Relaxed structures: Ti3B3N

Films of Ti3B3N with (001) faces were cut to different thicknesses. Each has the bulk's composition, and bare surfaces. Indices refer to the conventional cell of the ordered crystal (Cmcm). The in-plane lattice was held at the bulk's, and all atoms relaxed.

Ti3B3N (Cmcm), relaxed in PBEsol:
{"group": "Cmcm", "cell": {"a": 3.142, "b": 27.457, "c": 3.002}, "sites": [["B", "4c", 0, 0.3869, 0.75], ["B", "4c", 0, 0.4202, 0.25], ["B", "4c", 0, 0.484, 0.25], ["N", "4c", 0, 0.2124, 0.75], ["Ti", "4c", 0, 0.0478, 0.25], ["Ti", "4c", 0, 0.1405, 0.75], ["Ti", "4c", 0, 0.2858, 0.75]]}

Ti3B3N (Cmcm), relaxed in r2SCAN+D3(BJ)-ATM:
{"group": "Cmcm", "cell": {"a": 3.167, "b": 27.45, "c": 3.007}, "sites": [["B", "4c", 0, 0.3867, 0.25], ["B", "4c", 0, 0.4202, 0.75], ["B", "4c", 0, 0.484, 0.75], ["N", "4c", 0, 0.2125, 0.25], ["Ti", "4c", 0, 0.0477, 0.75], ["Ti", "4c", 0, 0.1404, 0.25], ["Ti", "4c", 0, 0.2861, 0.25]]}

The (001) surface of Ti3B3N (Cmcm), 4.5 Å film, relaxed in r2SCAN:
21
Lattice="13.8516 -0.0142 0 -0.3612 3.1569 0 0 0 16.002" pbc="T T F"
Ti 3.824 0.438 6.443
B 0.339 1.638 6.546
B 2.021 1.83 6.542
Ti 12.197 2.995 6.48
N 5.758 0.659 6.554
B 10.629 1.216 6.573
Ti 7.675 0.878 6.719
Ti 1.364 0.156 8.001
B 11.565 1.323 8.001
B 13.265 1.518 8.001
B 3.021 1.945 8.001
Ti 5.503 2.229 8.001
N 7.621 2.471 8.001
Ti 9.691 2.708 8.001
Ti 7.675 0.878 9.283
N 5.758 0.659 9.448
B 10.629 1.216 9.429
B 0.339 1.638 9.456
B 2.021 1.83 9.46
Ti 12.197 2.995 9.522
Ti 3.824 0.438 9.559

The (001) surface of Ti3B3N (Cmcm), 4.5 Å film, relaxed in PBEsol:
21
Lattice="13.8181 -0.0003 0 -0.3572 3.1218 0 0 0 16.002" pbc="T T F"
Ti 3.828 0.438 6.446
B 0.333 1.619 6.545
Ti 12.171 2.974 6.49
N 5.751 0.658 6.556
B 10.594 1.212 6.575
B 2.02 1.812 6.552
Ti 7.669 0.877 6.713
Ti 1.354 0.155 8.001
B 11.528 1.319 8.001
B 13.228 1.514 8.001
B 3.015 1.926 8.001
Ti 5.506 2.211 8.001
N 7.599 2.451 8.001
Ti 9.659 2.687 8.001
Ti 7.669 0.877 9.289
N 5.751 0.658 9.446
B 10.594 1.212 9.427
B 2.02 1.812 9.45
B 0.333 1.619 9.457
Ti 12.171 2.974 9.512
Ti 3.828 0.438 9.556

The (001) surface of Ti3B3N (Cmcm), 4.5 Å film, relaxed in r2SCAN+D3(BJ)-ATM:
21
Lattice="13.8162 -0.013 0 -0.36 3.1465 0 0 0 16.002" pbc="T T F"
Ti 3.815 0.437 6.441
B 0.335 1.632 6.544
B 2.016 1.825 6.543
Ti 12.165 2.986 6.478
N 5.748 0.658 6.553
B 10.597 1.213 6.571
Ti 7.665 0.877 6.716
Ti 1.359 0.155 8.001
B 11.531 1.319 8.001
B 13.229 1.514 8.001
B 3.013 1.939 8.001
Ti 5.491 2.222 8.001
N 7.601 2.464 8.001
Ti 9.665 2.7 8.001
Ti 7.665 0.877 9.286
N 5.748 0.658 9.449
B 10.597 1.213 9.431
B 0.335 1.632 9.458
B 2.016 1.825 9.459
Ti 12.165 2.986 9.524
Ti 3.815 0.437 9.561

The (001) surface of Ti3B3N (Cmcm), 6.0 Å film, relaxed in r2SCAN:
28
Lattice="13.8516 -0.0142 0 -0.3612 3.1569 0 0 0 17.503" pbc="T T F"
Ti 12.227 2.998 6.424
Ti 3.778 0.432 6.499
B 10.686 1.223 6.464
B 0.329 1.637 6.532
N 5.726 0.655 6.645
B 2.021 1.83 6.574
Ti 7.641 0.874 6.661
Ti 9.676 2.706 7.819
N 7.636 2.473 7.879
Ti 1.314 0.15 7.996
B 11.52 1.318 7.954
B 13.245 1.516 7.969
Ti 5.562 2.235 8.046
B 2.969 1.939 8.054
B 10.521 1.204 9.449
Ti 7.929 0.907 9.457
B 0.245 1.627 9.534
B 1.97 1.825 9.549
Ti 12.177 2.992 9.507
N 5.854 0.67 9.624
Ti 3.814 0.436 9.684
Ti 5.849 2.268 10.842
B 11.469 1.312 10.929
N 7.764 2.488 10.858
B 13.162 1.506 10.971
B 2.805 1.92 11.039
Ti 9.712 2.71 11.004
Ti 1.263 0.145 11.079

The (001) surface of Ti3B3N (Cmcm), 6.0 Å film, relaxed in PBEsol:
28
Lattice="13.8181 -0.0003 0 -0.3572 3.1218 0 0 0 17.503" pbc="T T F"
Ti 12.199 2.977 6.444
Ti 3.785 0.433 6.504
B 10.65 1.219 6.474
B 0.327 1.619 6.533
N 5.719 0.654 6.648
B 2.021 1.813 6.582
Ti 7.632 0.873 6.675
Ti 9.648 2.685 7.839
N 7.623 2.454 7.896
Ti 1.312 0.15 8.003
B 11.489 1.315 7.959
B 13.214 1.512 7.973
Ti 5.563 2.218 8.047
B 2.961 1.92 8.051
Ti 7.898 0.904 9.456
B 10.5 1.201 9.452
B 0.247 1.61 9.53
B 1.972 1.807 9.544
Ti 12.149 2.971 9.5
N 5.838 0.668 9.607
Ti 3.813 0.436 9.664
Ti 5.829 2.248 10.828
B 11.44 1.309 10.921
N 7.742 2.467 10.855
B 13.134 1.503 10.97
B 2.811 1.903 11.029
Ti 9.676 2.688 10.999
Ti 1.262 0.144 11.059

The (001) surface of Ti3B3N (Cmcm), 6.0 Å film, relaxed in r2SCAN+D3(BJ)-ATM:
28
Lattice="13.8162 -0.013 0 -0.36 3.1465 0 0 0 17.503" pbc="T T F"
Ti 12.194 2.989 6.427
Ti 3.77 0.431 6.496
B 10.651 1.219 6.469
B 0.325 1.631 6.532
N 5.716 0.654 6.642
B 2.016 1.825 6.574
Ti 7.63 0.873 6.662
Ti 9.65 2.698 7.828
N 7.616 2.465 7.886
Ti 1.311 0.15 7.997
B 11.489 1.315 7.957
B 13.211 1.512 7.972
Ti 5.546 2.228 8.045
B 2.964 1.933 8.052
Ti 7.91 0.905 9.458
B 10.492 1.201 9.451
B 0.245 1.622 9.531
B 1.968 1.819 9.546
Ti 12.145 2.983 9.506
N 5.84 0.668 9.617
Ti 3.806 0.435 9.675
Ti 5.826 2.261 10.841
B 11.44 1.309 10.929
N 7.74 2.479 10.861
B 13.131 1.503 10.971
B 2.805 1.915 11.034
Ti 9.686 2.702 11.007
Ti 1.262 0.144 11.076

The (001) surface of Ti3B3N (Cmcm), 7.5 Å film, relaxed in r2SCAN:
35
Lattice="13.8516 -0.0142 0 -0.3612 3.1569 0 0 0 19.004" pbc="T T F"
Ti 3.795 0.434 6.425
Ti 12.187 2.994 6.447
B 10.638 1.217 6.53
B 0.314 1.635 6.509
B 2.009 1.829 6.505
N 5.774 0.661 6.585
Ti 7.714 0.883 6.735
Ti 1.334 0.153 7.935
Ti 5.542 2.233 7.928
Ti 9.689 2.708 7.927
B 11.529 1.319 7.988
B 13.261 1.517 7.966
B 2.98 1.94 7.972
N 7.642 2.474 7.967
Ti 3.841 0.439 9.502
N 5.782 0.662 9.502
Ti 7.76 0.888 9.502
B 10.627 1.216 9.502
B 0.285 1.632 9.502
B 2.021 1.83 9.502
Ti 12.22 2.997 9.502
B 11.529 1.319 11.016
B 13.261 1.517 11.038
B 2.98 1.94 11.032
N 7.642 2.474 11.037
Ti 1.334 0.153 11.069
Ti 5.542 2.233 11.076
Ti 9.689 2.708 11.077
Ti 7.714 0.883 12.269
N 5.774 0.661 12.419
B 10.638 1.217 12.474
B 0.314 1.635 12.495
B 2.009 1.829 12.499
Ti 3.795 0.434 12.579
Ti 12.187 2.994 12.557

The (001) surface of Ti3B3N (Cmcm), 7.5 Å film, relaxed in PBEsol:
35
Lattice="13.8181 -0.0003 0 -0.3572 3.1218 0 0 0 19.004" pbc="T T F"
Ti 3.802 0.435 6.443
B 10.605 1.213 6.539
B 0.313 1.617 6.515
B 2.01 1.811 6.52
Ti 12.161 2.973 6.468
N 5.764 0.659 6.597
Ti 7.701 0.881 6.746
Ti 1.329 0.152 7.948
Ti 5.543 2.216 7.946
Ti 9.659 2.686 7.943
B 11.498 1.316 7.992
B 13.227 1.513 7.97
B 2.969 1.921 7.978
N 7.624 2.454 7.986
Ti 3.835 0.439 9.502
N 5.769 0.66 9.502
Ti 7.743 0.886 9.502
B 10.602 1.213 9.502
B 0.282 1.614 9.502
B 2.018 1.812 9.502
Ti 12.188 2.976 9.502
B 11.498 1.316 11.012
B 13.227 1.513 11.034
B 2.969 1.921 11.026
N 7.624 2.454 11.018
Ti 1.329 0.152 11.056
Ti 5.543 2.216 11.058
Ti 9.659 2.686 11.061
Ti 7.701 0.881 12.258
N 5.764 0.659 12.407
B 10.605 1.213 12.464
B 0.313 1.617 12.489
B 2.01 1.811 12.484
Ti 12.161 2.973 12.536
Ti 3.802 0.435 12.561

The (001) surface of Ti3B3N (Cmcm), 7.5 Å film, relaxed in r2SCAN+D3(BJ)-ATM:
35
Lattice="13.8162 -0.013 0 -0.36 3.1465 0 0 0 19.004" pbc="T T F"
Ti 3.787 0.433 6.429
B 10.605 1.213 6.534
B 0.31 1.629 6.511
B 2.004 1.823 6.509
Ti 12.156 2.985 6.452
N 5.762 0.659 6.588
Ti 7.701 0.881 6.735
Ti 1.33 0.152 7.94
Ti 5.529 2.226 7.934
Ti 9.663 2.7 7.932
B 11.498 1.316 7.991
B 13.227 1.513 7.969
B 2.973 1.934 7.975
N 7.622 2.466 7.972
Ti 3.831 0.438 9.502
N 5.77 0.66 9.502
Ti 7.747 0.886 9.502
B 10.595 1.212 9.502
B 0.284 1.626 9.502
B 2.016 1.825 9.502
Ti 12.188 2.988 9.502
B 11.498 1.316 11.013
B 13.227 1.513 11.035
B 2.973 1.934 11.029
N 7.622 2.466 11.032
Ti 1.33 0.152 11.064
Ti 5.529 2.226 11.07
Ti 9.663 2.7 11.072
Ti 7.701 0.881 12.269
N 5.762 0.659 12.416
B 10.605 1.213 12.47
B 0.31 1.629 12.493
B 2.004 1.823 12.495
Ti 3.787 0.433 12.575
Ti 12.156 2.985 12.552
